Relaxed structures from a DFT study of Al(CH3CH(CH2)CH3)2Cp adsorbed on Al-terminated RuAl(100)

They can include metastable forms and reference structures, such as a clean host or a free molecule. Learned potentials proposed many of the starting structures, and made any amorphous part.

A slab (Al73C13H23Ru54), relaxed in rev-vdW-DF2 with the first 72 atoms held:
163
Lattice="12.6974 0 0 0 12.6974 0 0 0 27.5" pbc="T T F"
Al 0 0 6
Al 4.233 0 6
Al 8.465 0 6
Al 2.116 2.116 6
Al 6.349 2.116 6
Al 10.581 2.116 6
Al 0 4.233 6
Al 4.233 4.233 6
Al 8.465 4.233 6
Al 2.116 6.349 6
Al 6.349 6.349 6
Al 10.581 6.349 6
Al 0 8.465 6
Al 4.233 8.465 6
Al 8.465 8.465 6
Al 2.116 10.581 6
Al 6.349 10.581 6
Al 10.581 10.581 6
Ru 2.116 0 7.496
Ru 6.349 0 7.496
Ru 10.581 0 7.496
Ru 0 2.116 7.496
Ru 4.233 2.116 7.496
Ru 8.465 2.116 7.496
Ru 2.116 4.233 7.496
Ru 6.349 4.233 7.496
Ru 10.581 4.233 7.496
Ru 0 6.349 7.496
Ru 4.233 6.349 7.496
Ru 8.465 6.349 7.496
Ru 2.116 8.465 7.496
Ru 6.349 8.465 7.496
Ru 10.581 8.465 7.496
Ru 0 10.581 7.496
Ru 4.233 10.581 7.496
Ru 8.465 10.581 7.496
Al 0 0 8.993
Al 4.233 0 8.993
Al 8.465 0 8.993
Al 2.116 2.116 8.993
Al 6.349 2.116 8.993
Al 10.581 2.116 8.993
Al 0 4.233 8.993
Al 4.233 4.233 8.993
Al 8.465 4.233 8.993
Al 2.116 6.349 8.993
Al 6.349 6.349 8.993
Al 10.581 6.349 8.993
Al 0 8.465 8.993
Al 4.233 8.465 8.993
Al 8.465 8.465 8.993
Al 2.116 10.581 8.993
Al 6.349 10.581 8.993
Al 10.581 10.581 8.993
Ru 2.116 0 10.489
Ru 6.349 0 10.489
Ru 10.581 0 10.489
Ru 0 2.116 10.489
Ru 4.233 2.116 10.489
Ru 8.465 2.116 10.489
Ru 2.116 4.233 10.489
Ru 6.349 4.233 10.489
Ru 10.581 4.233 10.489
Ru 0 6.349 10.489
Ru 4.233 6.349 10.489
Ru 8.465 6.349 10.489
Ru 2.116 8.465 10.489
Ru 6.349 8.465 10.489
Ru 10.581 8.465 10.489
Ru 0 10.581 10.489
Ru 4.233 10.581 10.489
Ru 8.465 10.581 10.489
Al 2.119 2.115 11.947
Al 8.423 8.464 11.941
Al 12.691 0.005 11.954
Al 6.352 2.117 11.951
Al 10.581 2.116 11.97
Al 4.235 4.234 11.95
Al 8.472 4.236 11.962
Al 12.69 4.226 11.953
Al 6.353 6.349 11.959
Al 10.582 6.317 11.96
Al 2.126 6.374 11.974
Al 0.039 8.467 11.973
Al 4.208 8.465 11.981
Al 2.125 10.556 11.979
Al 6.351 10.58 11.959
Al 10.582 10.613 11.962
Al 4.233 12.695 11.951
Al 8.472 12.695 11.961
Ru 10.538 8.466 13.373
Ru 2.121 0.006 13.516
Ru 6.353 0.001 13.511
Ru 0.006 2.116 13.524
Ru 4.239 2.119 13.532
Ru 8.466 2.117 13.534
Ru 2.122 4.222 13.511
Ru 6.352 4.232 13.514
Ru 0.006 6.349 13.48
Ru 4.225 6.348 13.527
Ru 8.494 6.367 13.544
Ru 6.366 8.464 13.525
Ru 0.003 10.583 13.485
Ru 4.224 10.58 13.53
Ru 8.488 10.563 13.54
Ru 10.583 4.258 13.562
Ru 10.582 12.672 13.561
Ru 2.069 8.469 13.847
Al 2.118 2.114 14.771
Al 6.354 2.116 14.776
Al 10.589 2.116 14.77
Al 4.242 4.239 14.775
Al 0.004 4.251 14.764
Al 8.467 4.252 14.777
Al 2.1 6.262 14.823
Al 6.364 6.347 14.76
Al 4.301 8.464 14.791
Al 12.46 8.466 14.809
Al 6.359 10.582 14.765
Al 2.095 10.671 14.85
Al 0.001 12.678 14.766
Al 4.245 12.695 14.766
Al 8.466 12.678 14.775
Al 10.629 6.421 14.934
Al 8.513 8.466 14.861
Al 10.617 10.512 14.941
Al 1.539 8.533 16.584
H 2.817 10.937 16.828
C 10.976 7.221 16.864
C 11.906 8.495 16.885
C 10.897 9.706 16.859
H 2.288 5.979 17.12
C 9.66 7.732 17.28
C 9.604 9.103 17.255
H 11.359 6.38 17.466
H 8.727 9.691 17.54
C 2.151 10.293 17.46
H 11.205 10.539 17.511
H 2.289 0.367 17.633
H 4.748 6.497 17.639
H 8.823 7.085 17.556
H 4.431 8.247 17.625
H 0.358 11.495 17.608
C 1.967 6.886 17.692
H 12.394 8.504 17.883
H 1.002 6.571 18.136
H 2.919 9.893 18.158
C 1.232 11.25 18.245
C 4.407 7.342 18.261
C 1.952 12.568 18.559
C 3.008 7.064 18.816
H 1.296 0.571 19.099
H 5.142 7.491 19.067
H 3.346 4.943 19.169
H 2.841 12.382 19.184
H 2.704 7.935 19.429
H 0.166 9.683 19.365
C 0.72 10.617 19.541
C 3.046 5.84 19.738
H 0.05 11.305 20.079
H 2.057 5.643 20.177
H 1.567 10.383 20.209
H 3.766 5.973 20.561

A slab (Al73C13H23Ru54), relaxed in rev-vdW-DF2 with the first 72 atoms held:
163
Lattice="12.6974 0 0 0 12.6974 0 0 0 27.5" pbc="T T F"
Al 0 0 6
Al 4.233 0 6
Al 8.465 0 6
Al 2.116 2.116 6
Al 6.349 2.116 6
Al 10.581 2.116 6
Al 0 4.233 6
Al 4.233 4.233 6
Al 8.465 4.233 6
Al 2.116 6.349 6
Al 6.349 6.349 6
Al 10.581 6.349 6
Al 0 8.465 6
Al 4.233 8.465 6
Al 8.465 8.465 6
Al 2.116 10.581 6
Al 6.349 10.581 6
Al 10.581 10.581 6
Ru 2.116 0 7.496
Ru 6.349 0 7.496
Ru 10.581 0 7.496
Ru 0 2.116 7.496
Ru 4.233 2.116 7.496
Ru 8.465 2.116 7.496
Ru 2.116 4.233 7.496
Ru 6.349 4.233 7.496
Ru 10.581 4.233 7.496
Ru 0 6.349 7.496
Ru 4.233 6.349 7.496
Ru 8.465 6.349 7.496
Ru 2.116 8.465 7.496
Ru 6.349 8.465 7.496
Ru 10.581 8.465 7.496
Ru 0 10.581 7.496
Ru 4.233 10.581 7.496
Ru 8.465 10.581 7.496
Al 0 0 8.993
Al 4.233 0 8.993
Al 8.465 0 8.993
Al 2.116 2.116 8.993
Al 6.349 2.116 8.993
Al 10.581 2.116 8.993
Al 0 4.233 8.993
Al 4.233 4.233 8.993
Al 8.465 4.233 8.993
Al 2.116 6.349 8.993
Al 6.349 6.349 8.993
Al 10.581 6.349 8.993
Al 0 8.465 8.993
Al 4.233 8.465 8.993
Al 8.465 8.465 8.993
Al 2.116 10.581 8.993
Al 6.349 10.581 8.993
Al 10.581 10.581 8.993
Ru 2.116 0 10.489
Ru 6.349 0 10.489
Ru 10.581 0 10.489
Ru 0 2.116 10.489
Ru 4.233 2.116 10.489
Ru 8.465 2.116 10.489
Ru 2.116 4.233 10.489
Ru 6.349 4.233 10.489
Ru 10.581 4.233 10.489
Ru 0 6.349 10.489
Ru 4.233 6.349 10.489
Ru 8.465 6.349 10.489
Ru 2.116 8.465 10.489
Ru 6.349 8.465 10.489
Ru 10.581 8.465 10.489
Ru 0 10.581 10.489
Ru 4.233 10.581 10.489
Ru 8.465 10.581 10.489
Al 4.233 0.041 11.942
Al 8.462 4.229 11.949
Al 10.583 6.346 11.945
Al 2.118 2.114 11.96
Al 6.348 2.112 11.961
Al 10.58 2.113 11.951
Al 0.003 4.231 11.95
Al 4.232 4.257 11.985
Al 2.142 6.34 11.981
Al 6.323 6.338 11.973
Al 4.229 8.426 11.973
Al 8.472 8.472 11.951
Al 12.693 8.472 11.954
Al 2.085 10.581 11.962
Al 6.379 10.583 11.959
Al 10.581 10.582 11.97
Al 0.003 12.69 11.961
Al 8.461 12.691 11.963
Ru 4.231 10.623 13.374
Ru 4.232 2.099 13.526
Ru 8.464 2.113 13.515
Ru 12.696 2.111 13.51
Ru 2.118 4.242 13.532
Ru 6.347 4.24 13.532
Ru 10.578 4.226 13.529
Ru 8.476 6.343 13.508
Ru 12.691 6.344 13.512
Ru 2.115 8.462 13.486
Ru 6.348 8.462 13.473
Ru 10.581 8.46 13.521
Ru 2.134 12.674 13.544
Ru 6.33 12.668 13.548
Ru 10.58 12.696 13.534
Ru 0.026 10.581 13.561
Ru 8.439 10.58 13.563
Ru 4.226 6.394 13.851
Al 8.446 -0.001 14.778
Al 2.114 2.107 14.765
Al 6.349 2.102 14.765
Al 10.58 2.112 14.777
Al -0.001 4.219 14.762
Al 4.233 4.162 14.804
Al 8.46 4.224 14.77
Al 10.585 6.348 14.769
Al 6.435 6.374 14.811
Al 0.018 8.464 14.763
Al 8.446 8.461 14.761
Al 4.236 8.698 14.807
Al 10.582 10.573 14.769
Al 0.018 12.696 14.776
Al 2.022 6.374 14.857
Al 2.187 10.541 14.944
Al 6.276 10.53 14.935
Al 4.23 12.647 14.862
Al 4.124 6.928 16.59
H 1.647 5.688 16.75
C 4.199 9.241 16.891
C 5.477 10.166 16.867
C 2.992 10.255 16.862
H 6.681 6.59 17.139
C 3.601 11.545 17.261
C 4.972 11.483 17.287
H 7.738 4.463 17.422
C 2.316 6.323 17.389
H 5.256 4.275 17.53
H 6.317 9.775 17.464
H 2.159 9.95 17.515
H 3.018 12.425 17.545
H 12.246 6.193 17.596
H 1.13 8.117 17.579
H 5.623 12.317 17.562
C 5.732 6.398 17.699
H 4.194 8.761 17.894
H 2.7 5.513 18.047
C 5.774 4.954 18.247
C 1.375 7.234 18.203
C 7.207 4.435 18.391
C 0.056 6.517 18.52
H 5.818 7.115 18.541
H 7.233 3.396 18.756
H 7.775 5.064 19.097
H 0.242 5.62 19.134
H 12.061 7.171 19.074
H 2.961 8.27 19.325
H 4.023 5.224 19.55
C 2.02 7.729 19.5
C 5.054 4.846 19.595
H 5.017 3.802 19.943
H 1.342 8.407 20.041
H 2.241 6.878 20.166
H 5.588 5.438 20.355

A slab (Al73C13H23Ru54), relaxed in rev-vdW-DF2 with the first 72 atoms held:
163
Lattice="12.6974 0 0 0 12.6974 0 0 0 27.5" pbc="T T F"
Al 0 0 6
Al 4.233 0 6
Al 8.465 0 6
Al 2.116 2.116 6
Al 6.349 2.116 6
Al 10.581 2.116 6
Al 0 4.233 6
Al 4.233 4.233 6
Al 8.465 4.233 6
Al 2.116 6.349 6
Al 6.349 6.349 6
Al 10.581 6.349 6
Al 0 8.465 6
Al 4.233 8.465 6
Al 8.465 8.465 6
Al 2.116 10.581 6
Al 6.349 10.581 6
Al 10.581 10.581 6
Ru 2.116 0 7.496
Ru 6.349 0 7.496
Ru 10.581 0 7.496
Ru 0 2.116 7.496
Ru 4.233 2.116 7.496
Ru 8.465 2.116 7.496
Ru 2.116 4.233 7.496
Ru 6.349 4.233 7.496
Ru 10.581 4.233 7.496
Ru 0 6.349 7.496
Ru 4.233 6.349 7.496
Ru 8.465 6.349 7.496
Ru 2.116 8.465 7.496
Ru 6.349 8.465 7.496
Ru 10.581 8.465 7.496
Ru 0 10.581 7.496
Ru 4.233 10.581 7.496
Ru 8.465 10.581 7.496
Al 0 0 8.993
Al 4.233 0 8.993
Al 8.465 0 8.993
Al 2.116 2.116 8.993
Al 6.349 2.116 8.993
Al 10.581 2.116 8.993
Al 0 4.233 8.993
Al 4.233 4.233 8.993
Al 8.465 4.233 8.993
Al 2.116 6.349 8.993
Al 6.349 6.349 8.993
Al 10.581 6.349 8.993
Al 0 8.465 8.993
Al 4.233 8.465 8.993
Al 8.465 8.465 8.993
Al 2.116 10.581 8.993
Al 6.349 10.581 8.993
Al 10.581 10.581 8.993
Ru 2.116 0 10.489
Ru 6.349 0 10.489
Ru 10.581 0 10.489
Ru 0 2.116 10.489
Ru 4.233 2.116 10.489
Ru 8.465 2.116 10.489
Ru 2.116 4.233 10.489
Ru 6.349 4.233 10.489
Ru 10.581 4.233 10.489
Ru 0 6.349 10.489
Ru 4.233 6.349 10.489
Ru 8.465 6.349 10.489
Ru 2.116 8.465 10.489
Ru 6.349 8.465 10.489
Ru 10.581 8.465 10.489
Ru 0 10.581 10.489
Ru 4.233 10.581 10.489
Ru 8.465 10.581 10.489
Al 4.232 4.274 11.941
Al 10.58 10.578 11.947
Al 8.47 0.006 11.954
Al 12.691 0.007 11.953
Al 2.085 2.115 11.96
Al 6.38 2.116 11.962
Al 10.581 2.116 11.97
Al 0.004 4.226 11.962
Al 8.462 4.225 11.961
Al 2.117 6.345 11.959
Al 6.348 6.347 11.959
Al 10.582 6.346 11.951
Al 0.002 8.463 11.95
Al 4.233 8.49 11.982
Al 8.463 8.464 11.951
Al 2.141 10.571 11.974
Al 6.323 10.572 11.979
Al 4.234 12.659 11.974
Ru 4.233 2.16 13.372
Ru 2.134 4.204 13.544
Ru 6.331 4.21 13.54
Ru 10.582 4.231 13.534
Ru -0.001 6.346 13.514
Ru 4.232 6.331 13.525
Ru 8.466 6.345 13.511
Ru 2.116 8.472 13.527
Ru 6.347 8.473 13.53
Ru 10.583 8.458 13.532
Ru 8.471 10.576 13.516
Ru 12.687 10.576 13.511
Ru 2.116 12.691 13.48
Ru 6.351 12.694 13.485
Ru 10.58 12.691 13.524
Ru 0.025 2.114 13.562
Ru 8.44 2.116 13.561
Ru 4.236 10.629 13.847
Al 8.446 -0.001 14.766
Al 4.234 0.238 14.809
Al 10.581 2.109 14.77
Al 0.019 4.231 14.777
Al 8.445 4.232 14.775
Al 2.115 6.334 14.76
Al 6.349 6.339 14.765
Al 10.581 6.344 14.776
Al 4.231 8.397 14.792
Al 0.006 8.455 14.775
Al 8.463 8.452 14.766
Al 2.03 10.598 14.824
Al 6.439 10.603 14.85
Al 10.579 10.58 14.771
Al 0.019 12.694 14.764
Al 2.188 2.068 14.934
Al 6.279 2.08 14.941
Al 4.234 4.185 14.861
Al 4.299 11.159 16.585
H 6.7 9.879 16.831
C 4.263 0.792 16.885
C 2.989 1.722 16.865
C 5.473 1.801 16.859
H 1.744 10.412 17.117
C 3.499 3.039 17.279
C 4.871 3.094 17.255
H 2.148 1.34 17.466
H 6.306 1.493 17.511
H 5.459 3.971 17.54
C 6.059 10.548 17.463
H 2.853 3.876 17.556
H 2.256 7.956 17.649
H 4.007 8.27 17.64
H 8.831 10.409 17.632
H 7.262 12.34 17.605
C 2.649 10.736 17.69
H 4.271 0.304 17.884
H 2.332 11.703 18.128
H 5.659 9.782 18.164
C 7.018 11.468 18.244
C 3.101 8.299 18.272
C 8.336 10.748 18.557
C 2.823 9.7 18.82
H 3.245 7.567 19.082
H 9.038 11.405 19.095
H 0.7 9.367 19.168
H 8.151 9.86 19.185
H 3.692 10.007 19.434
H 5.454 12.537 19.364
C 6.388 11.983 19.54
C 1.595 9.669 19.738
H 7.077 12.653 20.076
H 1.399 10.661 20.171
H 6.154 11.138 20.21
H 1.726 8.954 20.566
